Relaxed structures from a DFT study of an O vacancy near the interface of amorphous HfO2 on amorphous InGaZn4O7

They can include metastable forms and reference structures, such as a clean host or a free molecule. Learned potentials proposed many of the starting structures, and made any amorphous part.

A reaction's end (Ga11H2Hf40In11O156Zn44, charge +2), relaxed in r2SCAN:
264
Lattice="11 0 0 0 11 0 0 0 26.5684" pbc="T T T"
O 4.363 8.604 0.154
O 10.952 7.024 0.397
O 2.969 6.456 0.673
O 9.713 9.4 0.83
In 1.429 2.423 0.876
O 6.751 8.994 0.938
Zn 7.242 7.123 1.046
Zn 0.121 10.69 1.156
O 6.153 5.543 1.326
Zn 5.885 1.768 1.434
Zn 2.924 8.338 1.42
O 1.326 4.412 1.486
In 8.034 10.503 1.591
O 5.07 10.961 1.554
Zn 9.977 7.634 1.914
Zn 4.432 6.046 2.006
O 10.825 1.538 2.084
O 1.652 9.626 2.136
O 7.805 1.446 2.339
Zn 3.323 0.039 2.375
O 2.589 1.816 2.546
O 5.423 3.238 2.609
Zn 5.571 9.164 2.555
O 8.909 4.186 2.736
Zn 6.931 4.405 2.722
Ga 9.283 2.406 2.795
O 8.348 7.263 2.784
O 4.235 7.853 2.928
Zn 1.503 5.304 3.151
O 0.282 6.829 3.338
Ga 0.841 8.602 3.571
O 7.065 9.998 3.59
In 3.728 3.262 3.726
O 3.475 5.492 3.666
Zn 0.957 1.966 3.764
O 10.236 9.461 3.83
O 4.05 10.611 4.148
In 9.035 5.831 4.156
Zn 5.857 0.315 4.391
O 1.719 3.66 4.421
Zn 8.331 8.867 4.522
O 9.986 2.036 4.557
O 7.1 4.975 4.661
Ga 3.642 7.13 4.652
Zn 10.181 0.111 4.785
O 2.197 8.457 4.802
O 5.031 2.117 5.045
O 1.324 0.404 5.156
Ga 2.793 10.142 5.33
Zn 6.347 3.441 5.463
O 8.336 7.326 5.701
O 10.108 5.14 5.845
O 5.065 7.467 5.774
Zn 1.101 4.824 5.912
H 10.758 8.28 6.016
O 8.837 10.548 6.047
Zn 9.592 3.222 6.111
Zn 6.496 6.202 6.119
O 2.421 6.207 6.361
O 6.032 10.936 6.416
H 0.216 8.35 6.608
Ga 1.202 1.473 6.686
Zn 4.675 1.365 6.777
O 7.786 2.564 6.757
Zn 5.471 9.067 6.788
Ga 7.649 0.675 6.949
O 0.491 3.132 6.92
O 5.335 4.516 6.885
O 3.429 9.572 6.991
In 9.342 6.608 7.402
O 2.865 1.205 7.453
Zn 3.723 5.284 7.522
Zn 2.379 7.755 7.607
Zn 9.747 10.082 7.71
O 0.139 0.432 7.765
O 7.543 5.617 7.968
In 6.586 3.702 8.429
O 6.4 8.419 8.406
O 5.308 2.019 8.5
Ga 2.686 10.53 8.523
O 8.152 0.236 8.67
Zn 0.647 3.957 8.735
O 10.633 5.614 8.713
O 9.479 8.429 8.659
O 1.492 9.099 8.712
O 2.617 4.199 8.907
O 3.664 6.926 8.914
Zn 3.344 2.421 9.221
Ga 0.292 1.017 9.517
Zn 4.699 8.454 9.553
In 6.705 6.496 9.677
O 4.174 10.295 9.683
O 10.687 2.674 9.842
In 7.684 9.395 9.844
O 2.084 0.835 9.89
Zn 5.537 0.774 9.936
O 5.367 4.895 10.049
In 0.036 8.934 10.258
Zn 8.325 1.397 10.361
O 7.411 3.152 10.383
O 10.236 10.861 10.404
In 3.322 5.535 10.492
Ga 10.3 5.942 10.478
O 8.448 6.148 10.866
O 6.083 8.04 10.933
O 6.923 0.052 11.022
O 4.205 2.081 11.001
O 0.628 7.097 10.99
Zn 5.647 3.408 11.403
O 8.97 8.876 11.451
Zn 8.44 4.3 11.638
In 3.268 10.949 11.605
O 10.44 4.589 11.733
Zn 10.784 2.668 11.817
O 1.563 9.743 11.893
O 2.328 4.558 12.072
O 3.738 6.895 12.123
Zn 2.076 7.927 12.19
Zn 9.489 10.631 12.224
O 9.1 1.597 12.251
Zn 2.804 2.648 12.407
Zn 8.311 7.431 12.56
O 4.741 9.774 12.604
Ga 5.166 7.967 12.673
Zn 6.419 10.791 12.92
O 1.048 1.812 12.952
Zn 0.574 5.434 13.101
O 5.155 4.021 13.174
O 3.701 0.977 13.431
O 6.577 7.011 13.43
O 8.188 4.093 13.543
Zn 3.494 5.123 13.626
O 6.544 1.619 13.738
Zn 1.024 10.871 13.722
Ga 8.284 2.26 13.836
O 1.392 7.092 13.774
O 9.559 6.654 13.866
O 10.222 9.953 13.86
Zn 6.501 5.082 13.99
O 7.202 9.573 14.23
Zn 10.751 8.108 14.337
O 2.971 3.215 14.407
O 10.935 4.245 14.621
Zn 4.098 10.273 14.618
Hf 4.825 2.249 14.677
O 4.54 8.195 14.683
O 2.204 9.716 14.846
Hf 1.158 2.69 14.986
O 9.32 1.502 15.15
Hf 9.289 5.248 15.339
O 3.121 5.758 15.434
Hf 2.586 7.711 15.418
Hf 8.751 10.317 15.355
Hf 6.53 7.823 15.539
O 0.991 0.849 15.585
O 7.281 5.878 15.621
O 4.768 0.678 15.986
O 5.119 3.761 16.029
O 0.659 7.925 16.145
O 8.474 8.335 16.103
O 8.205 3.739 16.206
O 7.533 0.451 16.52
O 10.262 9.983 16.597
O 1.831 3.315 16.808
Hf 1.321 10.272 16.863
O 5.388 6.567 17.002
O 5.872 9.101 16.986
Hf 3.392 4.631 17.118
O 9.824 6.011 17.113
Hf 8.732 2.054 17.202
O 2.916 8.778 17.168
Hf 6.61 4.696 17.372
Hf 10.11 8.016 17.459
Hf 5.846 0.059 17.652
O 1.944 0.7 18.067
O 10.24 3.5 18.056
Hf 4.473 7.913 18.184
O 10.152 1.016 18.277
O 7.242 2.84 18.312
O 2.976 6.226 18.299
Hf 0.903 2.304 18.507
O 4.889 4.254 18.492
O 0.341 9.377 18.619
O 7.684 5.796 18.728
O 8.756 8.645 18.907
O 7.484 0.266 18.989
O 4.743 9.864 18.96
O 5.088 1.479 19.202
O 2.313 3.79 19.22
Hf 9.56 5.093 19.177
O 0.276 6.822 19.295
Hf 9.352 10.591 19.536
O 5.634 7.396 19.822
Hf 4.185 3.218 20.082
Hf 1.835 5.664 20.071
Hf 7.19 1.961 20.296
Hf 7.655 7.675 20.288
O 8.626 3.612 20.374
Hf 1.071 8.763 20.351
O 0.616 1.988 20.507
O 2.383 10.313 20.508
Hf 4.343 10.953 20.544
O 2.752 7.566 20.594
O 10.933 4.652 20.729
O 8.961 1.088 20.841
O 8.962 6.381 20.935
O 10.867 10.336 21.021
O 5.89 3.38 21.121
O 3.321 1.655 21.182
O 3.601 5.022 21.157
O 8.324 9.495 21.267
O 6.146 0.497 21.435
Hf 9.987 2.712 21.555
Hf 4.678 7.342 21.646
Hf 1.568 0.695 21.803
O 4.675 9.417 21.883
O 10.946 7.981 22.019
O 6.678 7.965 22.161
O 1.411 5.935 22.276
Hf 10.223 5.868 22.448
O 7.867 2.502 22.7
O 5.726 5.845 22.658
Hf 6.534 10.021 22.73
Hf 9.828 9.852 22.779
O 10.831 1.14 22.924
O 1.692 9.704 22.936
O 1.763 3.305 22.977
Hf 6.543 4.024 22.982
Hf 3.012 4.714 23.116
O 10.307 3.903 23.2
O 3.55 7.221 23.347
Hf 1.525 7.708 23.41
O 8.259 5.438 23.451
O 8.243 10.836 23.578
O 4.619 3.453 23.654
O 8.813 8.216 23.721
O 2.3 1.019 23.783
Hf 7.082 7.04 24.068
O 5.699 0.569 24.262
Hf 0.544 2.488 24.434
O 10.955 6.686 24.378
O 5.998 8.852 24.529
O 10.782 9.635 24.642
Hf 7.773 1.478 24.669
Hf 4.03 1.868 24.869
Zn 9.121 4.109 24.891
O 2.5 5.621 24.881
Hf 1.819 10.404 24.927
O 7.171 3.53 25.004
O 9.574 2.027 25.115
O 5.588 6.09 25.271
O 2.14 8.402 25.261
Hf 3.906 7.143 25.455
Hf 9.849 8.056 25.531
O 2.326 2.848 25.626
O 10.95 4.074 25.736
O 3.623 10.979 25.752
O 8.164 7.018 25.897
Hf 5.533 10.178 26.073
O 0.875 0.679 26.221
Zn 5.877 4.37 26.274
O 7.24 0.407 26.369
O 5.044 2.59 26.411
Hf 1.129 5.538 26.391

A reaction's end (Ga11H2Hf40In11O156Zn44, charge +2), relaxed in r2SCAN:
264
Lattice="11 0 0 0 11 0 0 0 26.5684" pbc="T T T"
O 4.399 8.636 0.131
O 2.952 6.505 0.642
O 10.958 7.137 0.572
In 1.46 2.543 0.839
O 6.798 9.001 0.88
O 9.725 9.518 0.893
Zn 0.165 10.807 1.045
Zn 7.34 7.135 1.103
O 6.171 5.578 1.317
Zn 5.9 1.822 1.417
Zn 2.821 8.402 1.353
O 5.155 0.007 1.532
O 1.315 4.507 1.485
O 1.834 9.976 1.589
In 7.998 10.553 1.561
Zn 4.405 6.031 1.919
O 10.849 1.604 2.024
Zn 3.317 0.084 2.163
Zn 10.18 7.961 2.185
O 7.786 1.466 2.33
Zn 5.549 9.183 2.429
O 2.606 1.885 2.49
O 5.401 3.266 2.6
O 8.883 4.15 2.708
Zn 6.918 4.402 2.685
Ga 9.291 2.385 2.764
O 8.426 7.292 2.798
O 4.255 7.853 2.818
Zn 1.471 5.208 3.228
O 3.452 5.479 3.625
O 7.032 9.972 3.565
Zn 0.972 1.88 3.715
In 3.716 3.249 3.718
O 0.108 6.515 3.697
O 10.273 9.173 3.954
O 3.977 10.586 4.034
In 9.029 5.74 4.126
Zn 5.78 0.253 4.342
Zn 8.194 8.697 4.406
O 9.963 1.904 4.511
O 1.713 3.56 4.475
Ga 3.717 7.15 4.474
O 7.056 4.952 4.63
O 2.197 8.324 4.696
Zn 10.13 10.955 4.692
Ga 0.386 7.944 4.826
O 5.017 2.07 5.007
O 1.254 0.298 5.108
Ga 2.72 10.048 5.169
Zn 6.318 3.41 5.412
O 8.267 7.254 5.706
O 4.998 7.411 5.767
Zn 0.961 4.676 5.936
O 9.982 4.977 5.897
O 8.786 10.552 6.024
Zn 9.51 3.071 6.074
Zn 6.481 6.163 6.109
O 2.249 6.036 6.443
H 0.024 7.858 6.383
O 5.943 10.872 6.4
Ga 1.142 1.328 6.652
Zn 4.642 1.366 6.738
O 7.7 2.501 6.74
Zn 5.434 9.008 6.766
Ga 7.559 0.624 6.921
O 0.379 2.943 6.944
O 5.296 4.469 6.865
O 3.289 9.505 6.925
O 2.835 1.176 7.409
Zn 3.63 5.135 7.449
In 9.35 6.547 7.37
Zn 2.435 7.653 7.494
Zn 9.571 10.002 7.676
O 0.196 0.17 7.777
O 7.524 5.569 7.968
H 0.833 9.476 8.093
In 6.55 3.662 8.407
O 6.366 8.379 8.392
O 5.263 1.973 8.488
Ga 2.786 10.546 8.472
O 8.09 0.184 8.651
Zn 0.596 3.864 8.71
O 10.593 5.519 8.711
O 9.471 8.385 8.699
O 1.449 9.05 8.72
O 2.567 4.13 8.905
O 3.589 6.925 8.926
Zn 3.326 2.385 9.227
Ga 0.284 0.91 9.502
Zn 4.688 8.382 9.563
In 6.707 6.44 9.675
O 4.189 10.242 9.66
O 10.656 2.559 9.823
O 2.085 0.756 9.855
Zn 5.535 0.76 9.949
In 7.618 9.359 9.869
O 5.334 4.858 10.031
Zn 8.328 1.369 10.35
O 7.383 3.112 10.368
In 10.896 8.873 10.419
O 10.188 10.829 10.433
In 3.289 5.496 10.467
Ga 10.283 5.859 10.466
O 8.44 6.103 10.883
O 6.085 7.991 10.929
O 6.915 0.034 11.038
O 4.186 2.034 11.001
O 0.595 7.035 10.992
Zn 5.624 3.388 11.402
O 8.916 8.855 11.492
Zn 8.417 4.241 11.646
In 3.246 10.906 11.611
O 10.425 4.513 11.723
Zn 10.773 2.598 11.808
O 1.543 9.673 11.844
O 2.313 4.523 12.056
O 3.74 6.855 12.112
Zn 2.08 7.873 12.188
O 9.067 1.585 12.271
Zn 9.401 10.633 12.274
Zn 2.794 2.617 12.413
Zn 8.295 7.369 12.579
O 4.738 9.742 12.568
Ga 5.154 7.937 12.686
O 1.045 1.756 12.945
Zn 6.39 10.782 12.949
Zn 0.527 5.414 13.102
O 5.139 3.998 13.17
O 3.705 0.936 13.434
O 6.564 6.988 13.445
O 8.164 4.075 13.55
Zn 3.47 5.101 13.614
O 6.534 1.606 13.763
O 1.387 7.061 13.773
Zn 0.998 10.852 13.752
Ga 8.274 2.248 13.88
O 9.576 6.619 13.858
O 10.211 9.925 13.865
Zn 6.475 5.054 14.017
O 7.208 9.569 14.242
O 2.955 3.185 14.392
Zn 10.748 8.081 14.37
O 10.918 4.212 14.616
Zn 4.081 10.257 14.637
Hf 4.812 2.237 14.693
O 4.539 8.196 14.679
O 2.186 9.684 14.826
Hf 1.146 2.667 14.996
O 9.337 1.484 15.169
Hf 9.279 5.222 15.349
O 3.122 5.739 15.428
Hf 2.583 7.69 15.425
Hf 8.759 10.292 15.391
O 1.005 0.826 15.6
O 7.279 5.865 15.628
Hf 6.532 7.818 15.558
O 4.755 0.668 16.001
O 5.111 3.753 16.029
O 8.481 8.316 16.117
O 8.197 3.709 16.202
O 0.668 7.882 16.16
O 7.532 0.445 16.525
O 10.288 9.948 16.616
O 1.827 3.303 16.8
Hf 1.339 10.261 16.893
O 5.387 6.579 17.003
O 5.88 9.104 17.002
Hf 3.379 4.633 17.134
O 9.818 5.994 17.105
Hf 8.728 2.04 17.236
O 2.936 8.791 17.15
Hf 6.613 4.699 17.387
Hf 10.139 7.989 17.5
Hf 5.846 0.071 17.669
O 1.955 0.696 18.088
O 10.238 3.491 18.068
Hf 4.479 7.923 18.195
O 10.17 0.998 18.28
O 7.252 2.869 18.333
O 2.968 6.246 18.294
Hf 0.902 2.3 18.52
O 4.887 4.275 18.491
O 0.399 9.345 18.646
O 7.691 5.808 18.726
O 8.773 8.667 18.918
O 7.502 0.31 18.99
O 4.732 9.883 18.968
O 5.09 1.498 19.198
O 2.312 3.818 19.195
Hf 9.57 5.105 19.185
O 0.231 6.782 19.263
Hf 9.35 10.608 19.58
O 5.638 7.418 19.83
Hf 4.182 3.241 20.09
Hf 1.822 5.677 20.08
Hf 7.204 2.001 20.325
Hf 7.663 7.697 20.298
O 8.643 3.645 20.391
Hf 1.091 8.809 20.412
O 0.621 2.008 20.516
O 2.745 7.57 20.599
O 2.396 10.336 20.58
Hf 4.358 10.986 20.556
O 8.979 1.132 20.847
O 10.941 4.67 20.753
O 8.97 6.402 20.937
O 5.891 3.429 21.106
O 10.87 10.36 21.052
O 3.332 1.688 21.178
O 3.552 4.995 21.19
O 8.341 9.525 21.285
O 6.161 0.528 21.43
Hf 10.004 2.752 21.579
Hf 4.686 7.383 21.669
Hf 1.581 0.75 21.848
O 4.711 9.449 21.879
O 10.946 7.985 22.066
O 6.708 7.985 22.162
O 1.396 5.949 22.315
Hf 10.206 5.901 22.47
O 7.845 2.541 22.671
O 5.725 5.891 22.653
Hf 6.59 10.04 22.71
O 1.71 3.241 22.937
Hf 9.886 9.881 22.857
O 10.833 1.155 22.96
Hf 6.528 4.078 22.973
O 1.606 9.726 22.998
Hf 2.93 4.67 23.137
O 10.291 3.949 23.222
O 8.267 5.495 23.442
O 3.559 7.328 23.358
Hf 1.524 7.711 23.477
O 4.609 3.488 23.629
O 8.275 10.891 23.563
O 2.381 0.999 23.777
O 8.833 8.277 23.792
Hf 7.109 7.085 24.098
O 5.711 0.606 24.241
Hf 0.518 2.49 24.493
O 10.953 6.726 24.501
O 6.037 8.898 24.502
Hf 7.754 1.525 24.642
O 2.452 5.707 24.846
O 10.77 9.691 24.752
Hf 4.054 1.9 24.86
Zn 9.123 4.161 24.914
O 7.167 3.588 24.973
Hf 1.83 10.45 24.984
O 9.534 2.109 25.121
O 5.598 6.129 25.262
O 2.14 8.438 25.298
Hf 3.921 7.188 25.447
O 2.378 2.941 25.571
Hf 9.846 8.109 25.651
O 3.645 0.043 25.785
O 10.972 4.12 25.765
O 8.191 7.002 25.918
Hf 5.553 10.211 26.042
O 0.82 0.896 26.058
O 7.261 0.437 26.326
Zn 5.898 4.419 26.261
O 5.079 2.637 26.397
Hf 1.088 5.664 26.399

A reaction's end (Ga11H2Hf40In11O156Zn44, charge +2), relaxed in r2SCAN:
264
Lattice="11 0 0 0 11 0 0 0 26.5684" pbc="T T T"
O 4.363 8.606 0.154
O 10.951 7.026 0.398
O 2.968 6.458 0.673
O 9.712 9.402 0.829
In 1.428 2.425 0.875
O 6.751 8.996 0.938
Zn 7.242 7.125 1.046
Zn 0.12 10.691 1.156
O 6.154 5.545 1.326
Zn 5.884 1.771 1.434
Zn 2.924 8.34 1.42
O 1.326 4.414 1.486
In 8.033 10.506 1.59
O 5.07 10.963 1.553
Zn 9.976 7.637 1.914
Zn 4.432 6.046 2.005
O 10.825 1.54 2.083
O 1.652 9.628 2.136
O 7.804 1.448 2.338
Zn 3.323 0.041 2.375
O 2.588 1.818 2.546
O 5.421 3.24 2.607
Zn 5.571 9.165 2.554
O 8.909 4.188 2.735
Zn 6.931 4.407 2.721
Ga 9.282 2.408 2.794
O 8.347 7.265 2.785
O 4.235 7.855 2.927
Zn 1.502 5.306 3.152
O 0.281 6.831 3.339
Ga 0.841 8.604 3.57
O 7.064 10 3.589
In 3.728 3.264 3.726
O 3.474 5.494 3.666
Zn 0.956 1.968 3.763
O 10.235 9.462 3.828
O 4.049 10.612 4.147
In 9.034 5.832 4.155
Zn 5.856 0.316 4.391
O 1.719 3.662 4.421
Zn 8.329 8.865 4.517
O 9.985 2.038 4.556
O 7.099 4.976 4.66
Ga 3.642 7.133 4.65
Zn 10.18 0.113 4.782
O 2.196 8.459 4.8
O 5.031 2.119 5.044
O 1.323 0.406 5.156
Ga 2.792 10.144 5.33
Zn 6.347 3.442 5.463
O 8.334 7.327 5.7
O 10.107 5.141 5.845
O 5.064 7.469 5.774
Zn 1.1 4.826 5.912
H 10.754 8.27 6.011
O 8.837 10.55 6.046
Zn 9.591 3.223 6.11
Zn 6.495 6.203 6.118
O 2.42 6.208 6.362
O 6.032 10.937 6.416
H 0.218 8.334 6.599
Ga 1.201 1.475 6.685
Zn 4.675 1.367 6.777
O 7.786 2.566 6.757
Zn 5.47 9.069 6.787
Ga 7.649 0.677 6.949
O 0.49 3.133 6.92
O 5.335 4.518 6.884
O 3.429 9.573 6.99
In 9.34 6.609 7.401
O 2.865 1.206 7.452
Zn 3.723 5.286 7.521
Zn 2.379 7.756 7.607
Zn 9.748 10.083 7.708
O 0.14 0.433 7.765
O 7.542 5.618 7.968
In 6.585 3.704 8.429
O 6.4 8.421 8.405
O 5.307 2.021 8.499
Ga 2.686 10.532 8.523
O 8.153 0.237 8.67
Zn 0.647 3.96 8.734
O 10.632 5.615 8.712
O 9.479 8.431 8.658
O 1.493 9.101 8.713
O 2.617 4.2 8.906
O 3.665 6.928 8.914
Zn 3.343 2.423 9.221
Ga 0.292 1.019 9.516
Zn 4.699 8.456 9.553
In 6.705 6.498 9.676
O 4.174 10.297 9.682
O 10.687 2.676 9.841
In 7.684 9.397 9.843
O 2.084 0.838 9.89
Zn 5.536 0.776 9.935
O 5.367 4.897 10.049
In 0.036 8.936 10.257
Zn 8.325 1.399 10.36
O 7.411 3.154 10.383
O 10.237 10.863 10.403
In 3.322 5.537 10.492
Ga 10.3 5.944 10.477
O 8.448 6.15 10.866
O 6.083 8.043 10.933
O 6.922 0.054 11.021
O 4.205 2.083 11.001
O 0.627 7.099 10.99
Zn 5.647 3.41 11.403
O 8.97 8.878 11.45
Zn 8.44 4.301 11.638
In 3.268 10.951 11.604
O 10.44 4.591 11.732
Zn 10.783 2.67 11.816
O 1.563 9.745 11.893
O 2.328 4.56 12.072
O 3.738 6.898 12.122
Zn 2.076 7.929 12.19
Zn 9.49 10.633 12.223
O 9.1 1.599 12.25
Zn 2.804 2.65 12.406
Zn 8.311 7.433 12.559
O 4.741 9.776 12.604
Ga 5.166 7.969 12.673
Zn 6.419 10.793 12.92
O 1.048 1.814 12.951
Zn 0.575 5.435 13.101
O 5.155 4.023 13.174
O 3.701 0.979 13.431
O 6.577 7.013 13.429
O 8.188 4.095 13.543
Zn 3.494 5.125 13.626
O 6.544 1.621 13.738
Zn 1.024 10.873 13.722
Ga 8.284 2.262 13.835
O 1.392 7.094 13.773
O 9.558 6.657 13.866
O 10.222 9.955 13.86
Zn 6.501 5.084 13.99
O 7.202 9.574 14.229
Zn 10.751 8.111 14.337
O 2.971 3.217 14.407
O 10.935 4.247 14.62
Zn 4.098 10.275 14.618
Hf 4.825 2.251 14.677
O 4.539 8.197 14.683
O 2.204 9.718 14.846
Hf 1.157 2.692 14.985
O 9.32 1.504 15.149
Hf 9.289 5.25 15.339
O 3.121 5.76 15.434
Hf 2.586 7.713 15.418
Hf 8.751 10.319 15.355
Hf 6.529 7.825 15.539
O 0.991 0.851 15.585
O 7.281 5.88 15.621
O 4.768 0.679 15.986
O 5.119 3.763 16.028
O 0.659 7.926 16.145
O 8.474 8.337 16.103
O 8.206 3.741 16.205
O 7.533 0.453 16.52
O 10.263 9.985 16.596
O 1.83 3.318 16.807
Hf 1.321 10.274 16.863
O 5.387 6.569 17.002
O 5.871 9.103 16.986
Hf 3.391 4.633 17.118
O 9.824 6.013 17.113
Hf 8.732 2.056 17.201
O 2.916 8.78 17.168
Hf 6.609 4.698 17.372
Hf 10.109 8.019 17.458
Hf 5.847 0.061 17.652
O 1.944 0.702 18.067
O 10.24 3.502 18.055
Hf 4.473 7.915 18.184
O 10.152 1.018 18.276
O 7.242 2.84 18.311
O 2.976 6.228 18.299
Hf 0.903 2.306 18.507
O 4.889 4.255 18.491
O 0.339 9.38 18.619
O 7.684 5.796 18.727
O 8.756 8.646 18.906
O 7.484 0.266 18.989
O 4.742 9.866 18.959
O 5.088 1.481 19.201
O 2.313 3.792 19.22
Hf 9.558 5.094 19.177
O 0.278 6.827 19.297
Hf 9.352 10.592 19.535
O 5.634 7.399 19.821
Hf 4.185 3.219 20.082
Hf 1.835 5.665 20.071
Hf 7.19 1.962 20.295
Hf 7.655 7.678 20.288
Hf 1.07 8.763 20.35
O 8.625 3.613 20.373
O 0.615 1.99 20.507
O 2.382 10.314 20.507
Hf 4.342 10.955 20.543
O 2.752 7.568 20.595
O 10.932 4.654 20.729
O 8.961 1.09 20.84
O 8.961 6.383 20.935
O 10.867 10.337 21.021
O 5.89 3.381 21.121
O 3.321 1.656 21.182
O 3.602 5.024 21.157
O 8.324 9.497 21.267
O 6.145 0.499 21.435
Hf 9.986 2.714 21.556
Hf 4.678 7.344 21.645
Hf 1.568 0.697 21.803
O 4.674 9.419 21.883
O 10.946 7.983 22.019
O 6.678 7.968 22.161
O 1.411 5.936 22.276
Hf 10.223 5.87 22.448
O 7.868 2.504 22.7
O 5.727 5.846 22.657
Hf 6.533 10.024 22.731
Hf 9.828 9.853 22.778
O 10.831 1.142 22.923
O 1.692 9.706 22.936
O 1.764 3.308 22.977
Hf 6.544 4.026 22.982
Hf 3.013 4.716 23.116
O 10.307 3.905 23.2
O 3.551 7.222 23.347
Hf 1.526 7.71 23.409
O 8.26 5.44 23.451
O 8.243 10.838 23.577
O 4.62 3.455 23.654
O 8.814 8.217 23.72
O 2.299 1.021 23.783
Hf 7.082 7.042 24.068
O 5.699 0.57 24.261
Hf 0.544 2.49 24.433
O 10.956 6.688 24.379
O 5.998 8.853 24.53
O 10.782 9.637 24.642
Hf 7.774 1.48 24.669
Hf 4.029 1.87 24.868
Zn 9.121 4.111 24.891
O 2.5 5.623 24.882
Hf 1.819 10.406 24.927
O 7.172 3.532 25.004
O 9.574 2.029 25.115
O 5.588 6.092 25.271
O 2.14 8.403 25.26
Hf 3.906 7.145 25.455
Hf 9.849 8.058 25.53
O 2.326 2.849 25.626
O 10.95 4.076 25.736
O 3.623 10.981 25.751
O 8.164 7.02 25.896
Hf 5.533 10.18 26.072
O 0.876 0.68 26.222
Zn 5.878 4.372 26.273
O 7.24 0.408 26.368
O 5.045 2.592 26.41
Hf 1.129 5.54 26.391
